Relaxed structures: Pm-3m YB6(110) on Pm-3m KMgF3(100)

2 cells of YB6(110) on 3 of KMgF3(100), with [001] along [010]; the film is strained by +2.5% and −3.3% in the plane and −0.7% along its normal. The learned potential PET-MAD placed the film on the substrate, for up to three pairs of terminations. DFT then relaxed up to 6 Å on each side of the interface, with the rest of the substrate held and the rest of the film rigid, and the same atoms of each slab alone.

The interface (48 B, 45 F, 15 K, 15 Mg and 8 Y atoms), relaxed in r2SCAN+rVV10:
131
Lattice="3.95 0 0 0 11.85 0 0 0 44.8" pbc="T T F"
F 1.971 1.975 7.28
F 1.971 5.925 7.28
F 1.971 9.875 7.28
K 3.949 -0.001 7.355
K 3.949 3.949 7.355
K 3.949 7.899 7.355
F 1.974 0 9.276
Mg 1.972 1.975 9.259
F 3.948 1.975 9.275
F 1.974 3.95 9.276
Mg 1.972 5.925 9.259
F 3.948 5.925 9.275
F 1.974 7.9 9.276
Mg 1.972 9.875 9.259
F 3.948 9.875 9.275
F 1.973 1.975 11.252
K 3.947 3.946 11.264
F 1.973 5.925 11.252
K 3.947 7.896 11.264
F 1.973 9.875 11.252
K 3.947 11.846 11.264
F 1.975 0 13.238
F 0 1.975 13.238
Mg 1.975 1.975 13.238
F 1.975 3.95 13.238
F 0 5.925 13.238
Mg 1.975 5.925 13.238
F 1.975 7.9 13.238
F 0 9.875 13.238
Mg 1.975 9.875 13.238
K 0 0 15.213
F 1.975 1.975 15.213
K 0 3.95 15.213
F 1.975 5.925 15.213
K 0 7.9 15.213
F 1.975 9.875 15.213
F 1.975 0 17.188
F 0 1.975 17.188
Mg 1.975 1.975 17.188
F 1.975 3.95 17.188
F 0 5.925 17.188
Mg 1.975 5.925 17.188
F 1.975 7.9 17.188
F 0 9.875 17.188
Mg 1.975 9.875 17.188
K 0 0 19.163
F 1.975 1.975 19.163
K 0 3.95 19.163
F 1.975 5.925 19.163
K 0 7.9 19.163
F 1.975 9.875 19.163
F 0 1.979 21.143
F 1.975 3.958 21.102
F 0 9.88 21.131
Mg 1.975 9.879 21.127
F 1.975 0.02 21.157
Mg 1.975 1.995 21.156
F 0 5.933 21.155
Mg 1.975 5.919 21.165
F 1.975 7.891 21.158
K 0 0.102 23.093
K 0 3.946 23.052
K 0 7.832 23.113
F 1.975 9.876 23.077
F 1.975 2.114 23.168
F 1.975 5.827 23.188
F 1.976 11.846 24.797
F 1.976 7.943 24.864
Mg 1.976 9.908 24.993
F 0 2.313 25.082
F 0 5.528 25.058
Mg 1.975 1.938 25.235
Mg 1.976 6.024 25.256
F 0.001 9.81 25.402
F 1.975 3.93 25.824
B 0.817 0.541 27.33
B 3.135 0.54 27.33
Y 0.001 4.295 27.363
B 0.742 6.837 27.556
B 3.21 6.837 27.556
Y 0.001 9.51 27.788
B 1.976 1.577 27.978
B 1.976 5.879 28.007
B 1.976 7.698 28.155
B 1.976 11.552 28.167
B 1.976 2.828 29.127
B 1.976 4.654 29.192
B 1.976 8.73 29.43
B 1.976 10.513 29.424
Y 0.001 0.913 29.956
B 0.793 3.728 30.039
B 3.159 3.728 30.039
Y 3.95 6.723 30.168
B 0.79 9.623 30.284
B 3.161 9.623 30.284
B 1.976 2.835 30.937
B 1.976 4.584 30.972
B 1.976 10.504 31.136
B 1.976 8.777 31.156
B 1.976 1.639 32.108
B 1.976 5.777 32.128
B 1.976 7.538 32.169
B 1.976 11.743 32.16
B 0.79 0.755 33.019
B 3.162 0.755 33.017
B 0.79 6.68 33.019
B 3.162 6.68 33.017
Y 0.005 3.737 33.171
Y 0.005 9.662 33.171
B 1.977 1.636 33.885
B 1.977 5.797 33.888
B 1.977 7.561 33.885
B 1.977 11.722 33.888
B 1.978 2.845 34.989
B 1.977 4.587 34.99
B 1.978 8.77 34.989
B 1.977 10.512 34.99
B 0.794 3.715 35.868
B 3.16 3.716 35.867
B 0.794 9.64 35.868
B 3.16 9.64 35.867
Y 3.949 0.765 36
Y 3.949 6.69 36
B 1.975 2.857 36.789
B 1.978 4.577 36.786
B 1.975 8.782 36.789
B 1.978 10.502 36.786
B 1.978 0.018 37.61
B 1.974 1.493 37.614
B 1.978 5.943 37.61
B 1.974 7.418 37.614

The strained slab of Pm-3m YB6(110) alone (48 B and 8 Y atoms), relaxed in r2SCAN+rVV10:
56
Lattice="3.95 0 0 0 11.85 0 0 0 24" pbc="T T F"
B 0.784 0.796 6.842
B 3.174 0.797 6.841
B 0.783 6.721 6.842
B 3.174 6.723 6.841
Y 0.004 3.704 7.179
Y 0.004 9.628 7.179
B 1.979 1.716 7.547
B 1.979 5.777 7.534
B 1.979 7.641 7.547
B 1.979 11.702 7.534
B 1.979 2.825 8.792
B 1.98 4.663 8.774
B 1.979 8.75 8.792
B 1.98 10.587 8.774
Y 0.006 0.738 9.493
Y 0.006 6.664 9.493
B 0.798 3.752 9.648
B 3.162 3.752 9.648
B 0.798 9.677 9.648
B 3.161 9.677 9.648
B 1.98 2.882 10.54
B 1.98 4.622 10.536
B 1.98 8.807 10.54
B 1.98 10.547 10.536
B 1.98 1.666 11.624
B 1.98 5.838 11.623
B 1.98 7.591 11.624
B 1.98 11.763 11.623
B 0.794 0.789 12.497
B 3.166 0.789 12.496
B 0.794 6.714 12.497
B 3.166 6.714 12.496
Y 0.009 3.771 12.649
Y 0.009 9.696 12.649
B 1.981 1.67 13.364
B 1.981 5.831 13.366
B 1.981 7.595 13.364
B 1.981 11.756 13.366
B 1.982 2.879 14.468
B 1.981 4.621 14.469
B 1.982 8.804 14.468
B 1.981 10.546 14.469
B 0.798 3.749 15.346
B 3.164 3.75 15.345
B 0.798 9.674 15.346
B 3.164 9.675 15.345
Y 0.003 0.799 15.478
Y 0.003 6.724 15.478
B 1.979 2.892 16.267
B 1.982 4.611 16.265
B 1.979 8.816 16.267
B 1.982 10.536 16.265
B 1.982 0.052 17.089
B 1.978 1.527 17.093
B 1.982 5.977 17.089
B 1.978 7.452 17.093

The interface (48 B, 45 F, 15 K, 15 Mg and 8 Y atoms), relaxed in r2SCAN+rVV10:
131
Lattice="3.95 0 0 0 11.85 0 0 0 44.8" pbc="T T F"
F 1.966 0 7.125
F 3.947 1.976 7.126
F 1.966 3.949 7.125
F 3.947 5.926 7.126
F 1.966 7.9 7.125
F 3.947 9.876 7.126
Mg 1.971 1.976 7.235
Mg 1.971 5.926 7.235
Mg 1.971 9.876 7.235
K 3.947 3.949 9.119
K 3.947 7.899 9.119
K 3.947 11.849 9.119
F 1.974 1.975 9.174
F 1.974 5.925 9.174
F 1.974 9.875 9.174
F 1.971 0.001 11.147
F 3.948 1.974 11.146
F 1.971 3.95 11.147
F 3.948 5.925 11.146
F 1.971 7.901 11.147
F 3.948 9.874 11.146
Mg 1.976 1.976 11.155
Mg 1.976 5.926 11.155
Mg 1.976 9.876 11.155
K 0 0 13.136
F 1.975 1.975 13.136
K 0 3.95 13.136
F 1.975 5.925 13.136
K 0 7.9 13.136
F 1.975 9.875 13.136
F 1.975 0 15.111
F 0 1.975 15.111
Mg 1.975 1.975 15.111
F 1.975 3.95 15.111
F 0 5.925 15.111
Mg 1.975 5.925 15.111
F 1.975 7.9 15.111
F 0 9.875 15.111
Mg 1.975 9.875 15.111
K 0 0 17.085
F 1.975 1.975 17.085
K 0 3.95 17.085
F 1.975 5.925 17.085
K 0 7.9 17.085
F 1.975 9.875 17.085
F 1.975 0 19.061
F 0 1.975 19.061
Mg 1.975 1.975 19.061
F 1.975 3.95 19.061
F 0 5.925 19.061
Mg 1.975 5.925 19.061
F 1.975 7.9 19.061
F 0 9.875 19.061
Mg 1.975 9.875 19.061
K 0.001 3.908 21.018
F 1.976 5.925 20.962
K 0.001 7.942 21.019
K 0.001 -0.001 21.109
F 1.976 1.891 21.111
F 1.976 9.959 21.113
F 0.001 5.925 22.81
F 1.977 3.93 22.901
Mg 1.976 5.925 22.867
F 1.977 7.919 22.902
F 0.002 1.961 23.195
Mg 1.977 2.005 23.172
Mg 1.977 9.844 23.175
F 0.002 9.889 23.202
F 1.977 -0.001 23.311
F 1.976 5.924 24.737
K 0.003 4.195 24.881
K 0.002 7.649 24.883
K 0.003 0.009 25.13
F 1.979 2.393 25.295
F 1.979 9.446 25.303
B 1.164 5.915 27.437
B 2.804 5.907 27.437
Y 1.985 2.577 27.711
Y 1.982 9.275 27.706
B 1.246 11.845 27.7
B 2.721 11.847 27.702
B 0.009 0.922 28.193
B 0.01 4.957 28.177
B 0.009 6.868 28.18
B 0.009 10.919 28.191
B 0.011 2.028 29.447
B 0.012 3.83 29.4
B 0.008 8.002 29.395
B 0.008 9.808 29.444
Y 1.981 5.961 30.097
Y 1.982 0.012 30.306
B 1.197 2.941 30.289
B 2.777 2.941 30.289
B 1.193 8.891 30.284
B 2.774 8.892 30.285
B 0.012 2.097 31.198
B 0.012 3.837 31.155
B 0.009 8 31.156
B 0.009 9.738 31.194
B 0.011 0.875 32.275
B 0.011 5.046 32.258
B 0.011 6.79 32.259
B 0.011 10.96 32.273
B 1.198 5.918 33.141
B 2.776 5.918 33.142
B 1.198 11.843 33.141
B 2.776 11.843 33.142
Y 1.99 2.975 33.294
Y 1.99 8.9 33.294
B 0.012 0.874 34.009
B 0.012 5.035 34.011
B 0.012 6.799 34.009
B 0.012 10.96 34.011
B 0.013 2.083 35.113
B 0.012 3.825 35.114
B 0.013 8.008 35.113
B 0.012 9.75 35.114
B 1.195 2.954 35.99
B 2.78 2.953 35.991
B 1.195 8.879 35.99
B 2.78 8.878 35.991
Y 1.984 0.003 36.123
Y 1.984 5.928 36.123
B 0.011 2.095 36.912
B 0.013 3.815 36.91
B 0.011 8.021 36.912
B 0.013 9.74 36.91
B 0.009 0.731 37.738
B 0.013 5.181 37.734
B 0.009 6.656 37.738
B 0.013 11.106 37.734

The interface (48 B, 45 F, 15 K, 15 Mg and 8 Y atoms), relaxed in r2SCAN+rVV10:
131
Lattice="3.95 0 0 0 11.85 0 0 0 43.2" pbc="T T F"
F 1.966 0 6.563
F 3.947 1.976 6.563
F 1.966 3.949 6.563
F 3.947 5.926 6.563
F 1.966 7.9 6.563
F 3.947 9.876 6.563
Mg 1.971 1.976 6.672
Mg 1.971 5.926 6.672
Mg 1.971 9.876 6.672
F 1.974 1.975 8.611
K 3.947 3.949 8.556
F 1.974 5.925 8.611
K 3.947 7.899 8.556
F 1.974 9.875 8.611
K 3.947 11.849 8.556
F 1.971 0.001 10.585
Mg 1.976 1.976 10.592
F 3.948 1.974 10.584
F 1.971 3.95 10.585
Mg 1.976 5.926 10.592
F 3.948 5.925 10.584
F 1.971 7.901 10.585
Mg 1.976 9.876 10.592
F 3.948 9.874 10.584
K 0 0 12.573
F 1.975 1.975 12.573
K 0 3.95 12.573
F 1.975 5.925 12.573
K 0 7.9 12.573
F 1.975 9.875 12.573
F 1.975 0 14.548
F 0 1.975 14.548
Mg 1.975 1.975 14.548
F 1.975 3.95 14.548
F 0 5.925 14.548
Mg 1.975 5.925 14.548
F 1.975 7.9 14.548
F 0 9.875 14.548
Mg 1.975 9.875 14.548
K 0 0 16.523
F 1.975 1.975 16.523
K 0 3.95 16.523
F 1.975 5.925 16.523
K 0 7.9 16.523
F 1.975 9.875 16.523
F 1.975 0 18.498
F 0 1.975 18.498
Mg 1.975 1.975 18.498
F 1.975 3.95 18.498
F 0 5.925 18.498
Mg 1.975 5.925 18.498
F 1.975 7.9 18.498
F 0 9.875 18.498
Mg 1.975 9.875 18.498
F 1.976 9.876 20.444
K 0.001 0.017 20.483
F 1.976 2.009 20.505
K 0.001 3.95 20.518
F 1.976 5.891 20.505
K 0.001 7.883 20.482
F 0.001 9.876 22.315
F 1.976 0.041 22.441
F 1.976 7.861 22.44
Mg 1.976 9.875 22.393
Mg 1.976 1.992 22.504
F 1.976 3.95 22.533
Mg 1.976 5.909 22.503
F 0.001 1.99 22.588
F 0.001 5.911 22.586
F 1.977 9.875 24.283
K 0.002 8.145 24.438
K 0.003 11.604 24.439
F 1.977 2.134 24.61
F 1.977 5.772 24.609
K 0.003 3.953 24.771
B 1.979 1.797 26.141
B 1.979 6.109 26.142
B 1.98 0.332 26.607
B 1.979 7.574 26.608
B 1.979 3.072 27.214
B 1.979 4.833 27.213
B 1.98 8.958 27.379
B 1.98 10.797 27.377
B 0.793 3.953 28.12
B 3.165 3.953 28.119
Y 0.005 1.046 28.163
Y 0.004 6.862 28.164
B 0.797 9.878 28.234
B 3.164 9.878 28.234
B 1.98 3.067 28.999
B 1.98 4.838 28.999
B 1.98 9.002 29.113
B 1.981 10.752 29.112
B 1.981 0.127 30.188
B 1.981 1.879 30.163
B 1.981 6.026 30.163
B 1.981 7.779 30.189
Y 0.004 9.903 30.956
B 0.794 1.001 31.055
B 3.168 1.001 31.055
Y 0.005 3.97 31.073
B 0.794 6.902 31.055
B 3.168 6.902 31.056
B 1.981 0.111 31.922
B 1.981 1.872 31.918
B 1.981 6.036 31.922
B 1.981 7.797 31.918
B 1.979 3.065 33.019
B 1.978 4.841 33.02
B 1.979 8.99 33.019
B 1.978 10.766 33.02
B 0.794 3.953 33.865
B 3.16 3.952 33.864
B 0.794 9.878 33.865
B 3.16 9.877 33.864
Y 0.025 0.972 34.031
Y 0.025 6.897 34.031
B 1.976 3.041 34.766
B 1.978 4.857 34.769
B 1.976 8.966 34.766
B 1.978 10.781 34.769
B 1.978 0.056 35.985
B 1.976 1.911 35.979
B 1.978 5.981 35.985
B 1.976 7.836 35.979
Y 3.946 3.965 36.327
Y 3.946 9.889 36.327
B 3.184 0.988 36.649
B 3.184 6.913 36.649
B 0.77 0.978 36.656
B 0.77 6.904 36.656

The strained slab of Pm-3m YB6(110) alone (48 B and 8 Y atoms), relaxed in r2SCAN+rVV10:
56
Lattice="3.95 0 0 0 11.85 0 0 0 24" pbc="T T F"
B 1.984 0.249 6.875
B 1.984 1.736 6.872
B 1.983 6.174 6.875
B 1.983 7.661 6.872
B 1.984 3.083 7.727
B 1.984 4.828 7.73
B 1.984 9.008 7.727
B 1.984 10.752 7.73
Y 0.008 1.001 8.477
Y 0.008 6.923 8.477
B 0.799 3.954 8.628
B 3.17 3.954 8.628
B 0.799 9.879 8.628
B 3.171 9.879 8.628
B 1.985 3.077 9.503
B 1.985 4.831 9.505
B 1.985 9.002 9.503
B 1.985 10.756 9.505
B 1.986 0.114 10.621
B 1.986 1.868 10.619
B 1.986 6.039 10.621
B 1.986 7.793 10.619
Y 0.01 3.95 11.391
Y 0.01 9.875 11.389
B 0.8 0.993 11.492
B 3.172 0.993 11.493
B 0.8 6.918 11.492
B 3.172 6.918 11.493
B 1.986 0.115 12.364
B 1.986 1.875 12.36
B 1.986 6.04 12.364
B 1.986 7.8 12.36
B 1.983 3.068 13.461
B 1.983 4.844 13.462
B 1.983 8.993 13.461
B 1.983 10.769 13.462
B 0.798 3.956 14.307
B 3.165 3.955 14.306
B 0.798 9.881 14.307
B 3.165 9.88 14.306
Y 0.03 0.975 14.473
Y 0.03 6.9 14.473
B 1.98 3.044 15.208
B 1.982 4.86 15.211
B 1.98 8.969 15.208
B 1.982 10.785 15.211
B 1.982 0.059 16.427
B 1.981 1.914 16.422
B 1.982 5.984 16.427
B 1.981 7.839 16.422
Y 0.001 3.968 16.77
Y 0.001 9.893 16.77
B 0.775 0.982 17.098
B 3.189 0.991 17.091
B 0.775 6.907 17.098
B 3.189 6.916 17.091
